Relaxed structures from a DFT study of B substituting for Si at the coincidence interface of B20 CoSi(001) with Ti-terminated TiN(111)

They can include metastable forms and reference structures, such as a clean host or a free molecule. Learned potentials proposed many of the starting structures, and made any amorphous part.

A periodic cell (BCo72N45Si71Ti60), relaxed in r2SCAN with the first 54 atoms held:
249
Lattice="8.7644 0 0 -4.3822 13.1466 0 -0.7296 0.1152 23.0593" pbc="T T T"
N 1.45 0.997 18.618
N 7.294 0.954 18.637
N 2.917 3.534 18.581
N 0.014 3.611 18.566
N 5.823 3.569 18.634
N -1.472 6.168 18.585
N 1.44 6.208 18.599
N 4.365 6.162 18.616
N 4.38 0.949 18.683
N -2.945 8.817 18.679
N -0.006 8.824 18.674
N 2.901 8.774 18.662
N -1.475 11.44 18.699
N -4.361 11.509 18.673
N 1.457 11.472 18.734
Ti 2.895 5.268 19.647
Ti -1.435 2.768 19.661
Ti -1.472 7.897 19.737
Ti 2.973 10.552 19.706
Ti 0.004 0.122 19.779
Ti 2.877 0.099 19.753
Ti 4.371 2.693 19.843
Ti 1.453 2.789 19.82
Ti 5.835 5.296 19.815
Ti -0.015 5.352 19.8
Ti 4.337 7.865 19.83
Ti -2.953 10.542 19.849
Ti 1.444 7.903 19.906
Ti -0.01 10.596 19.942
Ti 1.472 13.241 19.915
Co -0.924 4.048 21.729
Co 3.558 4.154 21.725
Si 2.731 1.835 21.796
Si -1.687 6.347 21.818
Si 2.69 6.474 21.803
Si 6.923 1.785 21.872
Co -0.784 8.612 21.863
Co 3.519 8.699 21.856
Co -0.718 12.825 21.891
Co 3.406 12.785 21.879
Si -1.666 10.73 22
Si 2.469 10.727 22.034
Si 1.313 4.169 22.196
Si -3.056 12.839 22.184
Si 5.69 4.057 22.405
Si -3.041 8.518 22.393
Co 0.435 1.923 22.494
Co 0.453 6.366 22.608
Co 4.849 6.366 22.59
Si 1.326 8.508 22.609
Co 4.795 1.92 22.721
Co -3.926 10.729 22.677
Si 1.307 12.811 22.71
Co 0.402 10.696 22.89
Co -1.037 5.246 0.85
Co 3.328 5.252 0.809
Co 3.305 0.83 0.858
Co 7.756 0.871 0.949
Si -0.135 3.095 0.884
Si 4.183 3.117 0.895
Si 4.243 7.507 0.94
Si -0.163 7.487 0.954
Co -1.066 9.605 0.978
Co 3.346 9.641 1.019
Si 4.248 11.86 1.028
Si -0.201 11.877 1.058
Si 1.203 0.902 1.703
Si 1.207 5.274 1.678
Si 5.58 5.282 1.674
Si 5.565 0.914 1.785
Co 2.074 3.032 1.771
Co 6.475 3.044 1.79
Co -2.306 7.423 1.818
Co 2.088 7.42 1.82
Si -3.184 9.67 1.779
Si 1.197 9.656 1.869
Co -2.314 11.809 1.883
Co 2.085 11.816 1.913
Co -0.119 3.964 3.049
Co 4.257 3.968 3.042
Si 3.37 1.726 3.132
Si -0.994 6.091 3.115
Si 3.392 6.096 3.109
Co -0.132 8.327 3.126
Co 4.263 8.34 3.118
Co 4.266 12.745 3.146
Si 7.771 1.732 3.152
Si -1.006 10.483 3.207
Si 3.397 10.495 3.221
Co -0.132 12.743 3.152
Si 2.011 3.908 3.912
Si 6.398 3.91 3.921
Co 1.144 1.765 4.013
Co 5.519 1.768 4.014
Co 1.142 6.146 3.986
Co 5.522 6.144 3.984
Si -2.363 8.285 3.976
Si 2.023 8.284 3.983
Si -2.378 12.675 4.004
Si 2.01 12.678 4.021
Co -3.237 10.53 4.068
Co 1.137 10.533 4.075
Co 3.319 0.847 5.304
Co 7.713 0.848 5.312
Si -0.187 3.081 5.317
Si 4.196 3.081 5.305
Co -1.048 5.222 5.262
Co 3.327 5.22 5.251
Si 4.213 7.468 5.343
Co -1.057 9.605 5.34
Co 3.331 9.608 5.34
Si -0.178 7.46 5.353
Si -0.188 11.846 5.398
Si 4.203 11.85 5.402
Si 1.18 5.267 6.119
Si 5.58 5.257 6.107
Si 1.175 0.883 6.184
Si 5.569 0.89 6.18
Co 2.052 3.016 6.16
Co 6.45 3.014 6.178
Co -2.318 7.408 6.21
Co 2.057 7.421 6.202
Si -3.187 9.654 6.212
Si 1.191 9.659 6.212
Co -2.326 11.786 6.271
Co 2.067 11.795 6.272
Co -0.133 3.941 7.447
Co 4.275 3.936 7.427
Si 3.367 1.729 7.545
Si 3.381 6.094 7.465
Co -0.122 8.323 7.507
Co 4.27 8.332 7.507
Co -0.107 12.719 7.517
Co 4.242 12.731 7.541
Si 7.744 1.71 7.626
Si -1.003 6.077 7.556
Si -1.004 10.468 7.635
Si 3.386 10.48 7.644
Si 1.995 3.868 8.249
Si 6.418 3.893 8.3
Co 5.522 6.104 8.313
Co 1.101 1.782 8.44
Co 5.495 1.79 8.395
Co 1.117 6.133 8.354
Si -2.343 8.237 8.385
Si 2.018 8.257 8.373
Si -2.411 12.639 8.401
Si 2.032 12.681 8.43
Co -3.261 10.504 8.507
Co 1.145 10.508 8.456
Co 3.336 5.127 9.482
Co 3.309 0.795 9.602
B 4.273 3.127 9.683
Co -1.012 5.119 9.72
Si 4.231 7.338 9.794
Co -1.013 9.504 9.775
Co 3.361 9.499 9.774
Co 7.711 0.817 9.887
Si -0.177 11.821 9.934
Si -0.135 7.341 10.003
Si -0.133 3.017 10.172
Si 4.213 11.712 10.186
Si 5.346 5.054 10.326
Co 2.367 3.01 10.411
Si 1.274 5.083 10.38
Si 1.278 0.913 10.547
Si 5.372 0.945 10.466
Co 6.256 3.044 10.465
Co -2.344 7.142 10.529
Co 2.115 7.242 10.515
Si 1.216 9.547 10.545
Si -3.161 9.402 10.563
Co -2.3 11.73 10.629
Co 1.966 11.846 10.625
Ti 4.391 2.732 12.365
Ti 2.916 5.346 12.419
Ti 2.927 0.11 12.489
Ti 1.432 2.716 12.547
Ti -0.021 5.423 12.503
Ti 4.365 8.03 12.467
Ti -1.503 8.068 12.529
Ti -0.005 10.638 12.541
Ti -4.383 13.153 12.531
Ti 7.321 2.687 12.562
Ti 5.899 5.395 12.638
Ti 1.453 8.035 12.628
Ti 2.907 10.584 12.564
Ti -2.943 10.665 12.699
Ti 1.503 13.186 12.683
N 2.931 1.848 13.646
N 4.388 4.466 13.623
N 0 1.804 13.714
N 5.838 1.845 13.701
N -1.438 4.44 13.667
N 1.456 4.5 13.654
N -0.022 7.131 13.691
N 2.921 7.112 13.691
N 5.828 7.165 13.704
N -1.474 9.774 13.738
N -0.008 12.377 13.707
N 4.362 9.729 13.76
N 1.453 9.77 13.777
N 2.938 12.324 13.78
N -2.916 12.403 13.761
Ti 2.938 3.604 14.838
Ti 1.462 0.969 14.917
Ti 4.374 0.975 14.927
Ti 7.32 0.956 14.947
Ti -0.009 3.608 14.907
Ti 5.835 3.573 14.873
Ti -1.467 6.218 14.899
Ti 1.462 6.216 14.87
Ti 4.362 6.218 14.872
Ti 2.918 8.848 14.946
Ti -2.933 8.852 14.944
Ti -0.022 8.866 14.941
Ti -1.44 11.498 14.952
Ti 1.441 11.471 14.958
Ti 4.362 11.494 14.989
N 1.47 2.72 16.142
N 4.375 2.713 16.138
N 7.294 2.715 16.147
N 2.918 5.34 16.122
N 5.83 5.345 16.141
N -0.006 5.352 16.141
N 0.001 0.085 16.193
N 2.93 0.081 16.188
N -1.474 7.968 16.182
N 1.445 7.974 16.186
N 4.371 7.965 16.175
N -2.922 10.598 16.217
N -0.01 10.597 16.223
N 2.911 10.587 16.213
N 1.446 13.225 16.203
Ti 0.009 1.83 17.398
Ti 2.917 1.834 17.41
Ti 5.826 1.82 17.414
Ti 1.444 4.447 17.351
Ti 4.394 4.444 17.393
Ti -1.48 4.472 17.398
Ti -0.002 7.088 17.416
Ti 2.906 7.093 17.417
Ti 5.819 7.081 17.424
Ti -2.931 12.333 17.425
Ti -1.466 9.729 17.483
Ti 1.437 9.723 17.483
Ti 4.376 9.712 17.469
Ti 0.007 12.335 17.502
Ti 2.907 12.361 17.468

A periodic cell (BCo72N45Si71Ti60), relaxed in r2SCAN with the first 54 atoms held:
249
Lattice="8.7644 0 0 -4.3822 13.1466 0 -0.7296 0.1152 23.0593" pbc="T T T"
N 1.45 0.997 18.618
N 7.294 0.954 18.637
N 2.917 3.534 18.581
N 0.014 3.611 18.566
N 5.823 3.569 18.634
N -1.472 6.168 18.585
N 1.44 6.208 18.599
N 4.365 6.162 18.616
N 4.38 0.949 18.683
N -2.945 8.817 18.679
N -0.006 8.824 18.674
N 2.901 8.774 18.662
N -1.475 11.44 18.699
N -4.361 11.509 18.673
N 1.457 11.472 18.734
Ti 2.895 5.268 19.647
Ti -1.435 2.768 19.661
Ti -1.472 7.897 19.737
Ti 2.973 10.552 19.706
Ti 0.004 0.122 19.779
Ti 2.877 0.099 19.753
Ti 4.371 2.693 19.843
Ti 1.453 2.789 19.82
Ti 5.835 5.296 19.815
Ti -0.015 5.352 19.8
Ti 4.337 7.865 19.83
Ti -2.953 10.542 19.849
Ti 1.444 7.903 19.906
Ti -0.01 10.596 19.942
Ti 1.472 13.241 19.915
Co -0.924 4.048 21.729
Co 3.558 4.154 21.725
Si 2.731 1.835 21.796
Si -1.687 6.347 21.818
Si 2.69 6.474 21.803
Si 6.923 1.785 21.872
Co -0.784 8.612 21.863
Co 3.519 8.699 21.856
Co -0.718 12.825 21.891
Co 3.406 12.785 21.879
Si -1.666 10.73 22
Si 2.469 10.727 22.034
Si 1.313 4.169 22.196
Si -3.056 12.839 22.184
Si 5.69 4.057 22.405
Si -3.041 8.518 22.393
Co 0.435 1.923 22.494
Co 0.453 6.366 22.608
Co 4.849 6.366 22.59
Si 1.326 8.508 22.609
Co 4.795 1.92 22.721
Co -3.926 10.729 22.677
Si 1.307 12.811 22.71
Co 0.402 10.696 22.89
Co -1.031 5.252 0.85
Co 3.332 5.258 0.809
Co 3.309 0.838 0.859
Co 7.761 0.879 0.949
Si -0.129 3.103 0.886
Si 4.188 3.124 0.895
Si 4.248 7.515 0.937
Si -0.159 7.495 0.953
Co -1.062 9.613 0.978
Co 3.35 9.65 1.018
Si 4.254 11.87 1.027
Si -0.195 11.887 1.058
Si 1.209 0.918 1.704
Si 1.212 5.285 1.679
Si 5.587 5.293 1.674
Si 5.574 0.927 1.786
Co 2.078 3.045 1.775
Co 6.482 3.055 1.792
Co -2.3 7.435 1.815
Co 2.092 7.432 1.818
Si -3.178 9.685 1.776
Si 1.203 9.67 1.868
Co -2.308 11.827 1.883
Co 2.091 11.832 1.912
Co 4.266 3.982 3.041
Si 3.378 1.746 3.131
Co -0.107 3.98 3.054
Si -0.986 6.105 3.114
Si 3.401 6.113 3.1
Co -0.126 8.343 3.121
Co 4.271 8.358 3.111
Co -0.125 12.764 3.15
Co 4.279 12.767 3.144
Si 7.788 1.756 3.156
Si -0.998 10.504 3.203
Si 3.408 10.517 3.215
Si 2.02 3.928 3.922
Si 6.412 3.929 3.924
Co 1.16 1.801 4.027
Co 5.528 1.791 4.014
Co 1.149 6.165 3.989
Co 5.532 6.164 3.976
Si -2.353 8.31 3.968
Si 2.031 8.309 3.974
Si -2.367 12.705 4.005
Si 2.024 12.705 4.018
Co -3.227 10.559 4.062
Co 1.145 10.561 4.067
Co 3.335 5.242 5.236
Co 3.328 0.881 5.311
Co 7.738 0.88 5.311
Si 4.195 3.103 5.302
Co -1.025 5.239 5.267
Si -0.166 7.488 5.344
Si 4.226 7.498 5.328
Co -1.048 9.636 5.334
Co 3.343 9.64 5.331
Si -0.151 3.116 5.351
Si -0.176 11.877 5.396
Si 4.221 11.884 5.402
Si 1.209 5.299 6.141
Si 5.597 5.285 6.093
Si 1.194 0.937 6.199
Si 5.591 0.913 6.167
Co 6.478 3.045 6.179
Co -2.306 7.44 6.194
Co 2.066 7.468 6.18
Si -3.175 9.691 6.205
Si 1.2 9.696 6.204
Co 2.065 3.087 6.254
Co -2.312 11.826 6.272
Co 2.081 11.827 6.262
Co 4.284 3.973 7.388
Si 3.374 6.117 7.418
Si 3.381 1.757 7.54
Co -0.035 3.981 7.507
Si -0.991 6.109 7.532
Co -0.122 8.367 7.489
Co 4.275 8.365 7.484
Co -0.099 12.754 7.519
Co 4.274 12.767 7.544
Si 7.803 1.758 7.615
Si -0.996 10.508 7.635
Si 3.398 10.515 7.63
B 1.964 3.892 8.216
Si 6.442 3.932 8.281
Co 5.52 6.14 8.287
Co 1.116 6.204 8.319
Co 5.579 1.776 8.358
Co 1.152 1.894 8.439
Si -2.339 8.277 8.367
Si 2.023 8.298 8.351
Si -2.388 12.684 8.407
Si 2.058 12.699 8.419
Co -3.25 10.542 8.496
Co 1.152 10.549 8.454
Co 3.237 5.134 9.372
Co 3.319 0.852 9.637
Si 4.197 3.09 9.625
Co -1.04 5.19 9.686
Si 4.208 7.382 9.74
Co -1.011 9.545 9.773
Co 3.355 9.537 9.755
Co 7.727 0.852 9.859
Si -0.143 7.388 9.972
Si -0.164 11.857 9.951
Si -0.163 3.074 10.143
Si 4.222 11.747 10.158
Si 1.224 5.128 10.278
Si 5.303 5.173 10.322
Co 2.176 3.09 10.443
Si 1.256 0.938 10.545
Si 5.445 0.98 10.484
Co 6.299 3.131 10.482
Co -2.359 7.201 10.5
Co 2.11 7.255 10.493
Si 1.22 9.566 10.539
Si -3.173 9.434 10.55
Co -2.298 11.762 10.628
Co 1.987 11.869 10.628
Ti 4.392 2.688 12.433
Ti 2.911 5.326 12.384
Ti 4.362 8.016 12.449
Ti 2.911 0.082 12.507
Ti -0.027 5.39 12.479
Ti -1.507 8.054 12.521
Ti -0.01 10.625 12.539
Ti -4.391 13.139 12.53
Ti 1.423 2.683 12.574
Ti 7.309 2.663 12.575
Ti 5.893 5.369 12.634
Ti 1.449 8.023 12.616
Ti 2.905 10.572 12.56
Ti -2.946 10.654 12.703
Ti 1.489 13.159 12.697
N 1.45 4.486 13.643
N 4.38 4.455 13.621
N -0.011 1.785 13.728
N 2.923 1.829 13.661
N 5.835 1.825 13.718
N -1.44 4.422 13.671
N -0.025 7.108 13.674
N 2.917 7.096 13.675
N 5.824 7.146 13.691
N -1.478 9.759 13.735
N -0.016 12.357 13.722
N 4.36 9.715 13.755
N 1.45 9.757 13.773
N 2.931 12.31 13.787
N -2.924 12.39 13.768
Ti 2.933 3.597 14.843
Ti 1.457 0.957 14.925
Ti 4.366 0.962 14.939
Ti -0.018 3.599 14.91
Ti 5.83 3.565 14.881
Ti -1.468 6.209 14.892
Ti 1.46 6.204 14.856
Ti 4.356 6.205 14.864
Ti -2.936 8.838 14.939
Ti -0.025 8.85 14.934
Ti 2.917 8.836 14.939
Ti 7.311 0.943 14.953
Ti -1.444 11.483 14.957
Ti 1.438 11.453 14.963
Ti 4.36 11.482 14.99
N 1.466 2.714 16.146
N 4.372 2.707 16.143
N -0.007 5.346 16.137
N 2.915 5.336 16.119
N 5.828 5.339 16.138
N 7.291 2.708 16.151
N -1.475 7.96 16.177
N 1.444 7.966 16.18
N 4.369 7.956 16.17
N -2.925 10.587 16.218
N -0.013 10.585 16.223
N 2.909 10.576 16.212
N -4.386 13.222 16.198
N -1.457 13.217 16.195
N 1.443 13.214 16.21
Ti 1.443 4.444 17.349
Ti 0.008 1.826 17.401
Ti 2.916 1.832 17.413
Ti 5.825 1.817 17.418
Ti 4.392 4.442 17.394
Ti -1.481 4.47 17.399
Ti -0.003 7.083 17.412
Ti 2.905 7.089 17.414
Ti 5.818 7.078 17.421
Ti -2.932 12.328 17.428
Ti -1.467 9.724 17.482
Ti 1.436 9.718 17.483
Ti 4.374 9.707 17.467
Ti 0.006 12.331 17.505
Ti 2.906 12.357 17.47

A periodic cell (BCo72N45Si71Ti60), relaxed in r2SCAN with the first 54 atoms held:
249
Lattice="8.7644 0 0 -4.3822 13.1466 0 -0.7296 0.1152 23.0593" pbc="T T T"
N 1.45 0.997 18.618
N 7.294 0.954 18.637
N 2.917 3.534 18.581
N 0.014 3.611 18.566
N 5.823 3.569 18.634
N -1.472 6.168 18.585
N 1.44 6.208 18.599
N 4.365 6.162 18.616
N 4.38 0.949 18.683
N -2.945 8.817 18.679
N -0.006 8.824 18.674
N 2.901 8.774 18.662
N -1.475 11.44 18.699
N -4.361 11.509 18.673
N 1.457 11.472 18.734
Ti 2.895 5.268 19.647
Ti -1.435 2.768 19.661
Ti -1.472 7.897 19.737
Ti 2.973 10.552 19.706
Ti 0.004 0.122 19.779
Ti 2.877 0.099 19.753
Ti 4.371 2.693 19.843
Ti 1.453 2.789 19.82
Ti 5.835 5.296 19.815
Ti -0.015 5.352 19.8
Ti 4.337 7.865 19.83
Ti -2.953 10.542 19.849
Ti 1.444 7.903 19.906
Ti -0.01 10.596 19.942
Ti 1.472 13.241 19.915
Co -0.924 4.048 21.729
Co 3.558 4.154 21.725
Si 2.731 1.835 21.796
Si -1.687 6.347 21.818
Si 2.69 6.474 21.803
Si 6.923 1.785 21.872
Co -0.784 8.612 21.863
Co 3.519 8.699 21.856
Co -0.718 12.825 21.891
Co 3.406 12.785 21.879
Si -1.666 10.73 22
Si 2.469 10.727 22.034
Si 1.313 4.169 22.196
Si -3.056 12.839 22.184
Si 5.69 4.057 22.405
Si -3.041 8.518 22.393
Co 0.435 1.923 22.494
Co 0.453 6.366 22.608
Co 4.849 6.366 22.59
Si 1.326 8.508 22.609
Co 4.795 1.92 22.721
Co -3.926 10.729 22.677
Si 1.307 12.811 22.71
Co 0.402 10.696 22.89
Co -1.035 5.247 0.85
Co 3.33 5.254 0.809
Co 3.306 0.832 0.858
Co 7.758 0.872 0.949
Si -0.133 3.096 0.884
Si 4.185 3.118 0.895
Si 4.245 7.509 0.939
Si -0.161 7.49 0.954
Co -1.065 9.608 0.979
Co 3.348 9.644 1.019
Si 4.25 11.863 1.028
Si -0.199 11.88 1.06
Si 1.205 0.905 1.704
Si 1.209 5.277 1.677
Si 5.583 5.285 1.674
Si 5.568 0.916 1.786
Co 2.076 3.034 1.773
Co 6.478 3.045 1.791
Co -2.304 7.427 1.817
Co 2.09 7.424 1.819
Si -3.182 9.675 1.779
Si 1.199 9.661 1.869
Co -2.312 11.814 1.885
Co 2.087 11.82 1.914
Co -0.114 3.966 3.049
Co 4.26 3.969 3.042
Si 3.372 1.728 3.134
Si -0.991 6.095 3.111
Si 3.396 6.1 3.105
Co -0.13 8.332 3.124
Co 4.266 8.346 3.116
Co 4.272 12.75 3.147
Si 7.777 1.736 3.154
Si -1.002 10.491 3.209
Si 3.401 10.502 3.221
Co -0.129 12.748 3.155
Si 2.015 3.91 3.914
Si 6.402 3.913 3.921
Co 1.152 1.769 4.017
Co 5.522 1.769 4.015
Co 1.145 6.152 3.983
Co 5.527 6.15 3.979
Si -2.359 8.295 3.974
Si 2.026 8.292 3.981
Si -2.374 12.681 4.011
Si 2.016 12.683 4.023
Co -3.232 10.541 4.07
Co 1.139 10.543 4.076
Co 3.33 5.226 5.244
Co 3.322 0.848 5.315
Co 7.725 0.854 5.313
Si -0.178 3.085 5.317
Si 4.197 3.081 5.3
Co -1.041 5.228 5.256
Si -0.173 7.471 5.349
Si 4.218 7.478 5.336
Co -1.054 9.618 5.342
Co 3.335 9.617 5.338
Si -0.184 11.855 5.413
Si 4.212 11.859 5.409
Si 1.187 5.274 6.114
Si 5.589 5.265 6.099
Si 1.175 0.892 6.202
Si 5.579 0.885 6.175
Co 2.057 3.011 6.176
Co 6.462 3.017 6.172
Co -2.313 7.421 6.202
Co 2.059 7.434 6.195
Si -3.182 9.671 6.213
Si 1.195 9.672 6.212
Co -2.324 11.807 6.296
Co 2.074 11.805 6.272
Co -0.123 3.948 7.439
Co 4.27 3.945 7.404
Si 3.384 6.107 7.449
Si -0.998 6.089 7.545
Co -0.121 8.34 7.503
Co 4.271 8.344 7.498
Co -0.116 12.734 7.543
Si 3.347 1.697 7.56
Si 7.78 1.72 7.645
Si -1.004 10.49 7.644
Si 3.389 10.492 7.641
Co 4.252 12.742 7.558
Si 1.979 3.874 8.265
Si 6.439 3.904 8.287
Co 5.531 6.121 8.3
Co 1.115 6.153 8.342
Co 5.558 1.752 8.359
Si -2.34 8.255 8.375
Si 2.02 8.275 8.365
Si 2.051 12.685 8.435
Co -3.257 10.514 8.501
Co 1.145 10.525 8.457
Si -2.44 12.666 8.471
Co 1.097 1.768 8.552
Co 3.311 5.185 9.482
Si 4.222 3.075 9.645
Co 3.232 0.829 9.708
Co -1.009 5.136 9.708
Si 4.231 7.375 9.771
Co -1.009 9.517 9.77
Co 3.361 9.525 9.766
Co 7.736 0.803 9.927
Si -0.185 11.842 9.945
Si -0.133 7.362 9.986
Si -0.117 2.97 10.242
Si 4.231 11.736 10.177
Si 5.384 5.148 10.336
Si 1.243 5.126 10.371
Si 5.408 0.943 10.467
Co 2.21 3.029 10.476
Co 6.315 3.079 10.488
Co -2.337 7.186 10.517
Co 2.116 7.268 10.51
Si 1.218 9.552 10.542
B 1.388 1.092 10.615
Si -3.163 9.425 10.56
Co -2.292 11.708 10.645
Co 1.964 11.843 10.622
Ti 2.898 0.112 12.44
Ti 4.396 2.705 12.433
Ti 2.909 5.335 12.419
Ti -4.344 13.189 12.438
Ti -0.027 5.408 12.51
Ti 4.365 8.029 12.463
Ti -1.503 8.066 12.531
Ti -0.007 10.639 12.536
Ti 1.421 2.68 12.574
Ti 7.312 2.692 12.595
Ti 1.451 8.034 12.628
Ti 2.911 10.589 12.557
Ti 5.896 5.389 12.657
Ti -2.946 10.669 12.699
Ti 1.504 13.174 12.683
N 4.384 4.463 13.632
N -0.009 1.792 13.716
N 2.929 1.835 13.654
N 5.838 1.832 13.714
N -1.44 4.437 13.686
N 1.451 4.49 13.657
N -0.024 7.124 13.689
N 2.919 7.107 13.687
N 5.826 7.164 13.704
N -1.475 9.774 13.734
N -2.922 12.405 13.744
N -0.015 12.377 13.696
N 4.36 9.728 13.756
N 1.454 9.77 13.771
N 2.955 12.331 13.755
Ti 2.934 3.604 14.849
Ti 7.321 0.945 14.938
Ti 1.462 0.961 14.911
Ti 4.37 0.965 14.927
Ti -0.011 3.608 14.918
Ti 5.832 3.569 14.891
Ti -1.468 6.219 14.904
Ti 1.461 6.215 14.87
Ti 4.358 6.215 14.873
Ti 2.919 8.847 14.941
Ti -2.934 8.854 14.944
Ti -0.022 8.864 14.937
Ti -1.434 11.499 14.943
Ti 1.442 11.465 14.953
Ti 4.357 11.498 14.976
N 1.469 2.715 16.146
N 4.373 2.707 16.143
N 2.917 5.34 16.125
N 5.828 5.344 16.145
N -0.006 5.352 16.145
N 0 0.08 16.19
N 7.294 2.709 16.152
N -1.474 7.97 16.181
N 1.445 7.974 16.184
N 4.37 7.965 16.174
N -2.922 10.599 16.212
N -0.01 10.597 16.219
N 2.912 10.587 16.208
N -1.455 13.223 16.187
N 1.446 13.219 16.201
Ti 0.008 1.827 17.397
Ti 2.917 1.832 17.41
Ti 5.826 1.817 17.416
Ti 1.443 4.445 17.352
Ti 4.393 4.444 17.396
Ti -1.48 4.472 17.402
Ti -0.002 7.088 17.416
Ti 2.906 7.093 17.417
Ti 5.818 7.082 17.424
Ti -2.931 12.329 17.421
Ti -1.466 9.728 17.481
Ti 1.437 9.723 17.479
Ti 4.375 9.713 17.466
Ti 0.006 12.333 17.5
Ti 2.907 12.359 17.466
